Relaxed crystal structures

WO3 (Pmn21), relaxed in r2SCAN+U:
{"group": "Pmn2_1", "cell": {"a": 12.687, "b": 3.918, "c": 7.309}, "sites": [["W", "2a", 0, 0.0652, 0.472], ["W", "4b", 0.2383, 0.0647, 0.7578], ["O", "2a", 0, 0.5128, 0.4849], ["O", "4b", 0.2453, 0.5116, 0.7514], ["O", "4b", 0.1095, 0.0027, 0.3127], ["O", "4b", 0.1036, 0.0088, 0.6741], ["O", "4b", 0.2133, 0.0033, 0.0023]]}

WO3 (P41212), relaxed in r2SCAN+U:
{"group": "P4_12_12", "cell": {"a": 7.359, "c": 9.995}, "sites": [["W", "8b", 0.0322, 0.2493, 0.3633], ["O", "4a", 0.5654, 0.5654, 0], ["O", "4a", 0.9254, 0.9254, 0], ["O", "8b", 0.0648, 0.5775, 0.7422], ["O", "8b", 0.2393, 0.7468, 0.9412]]}
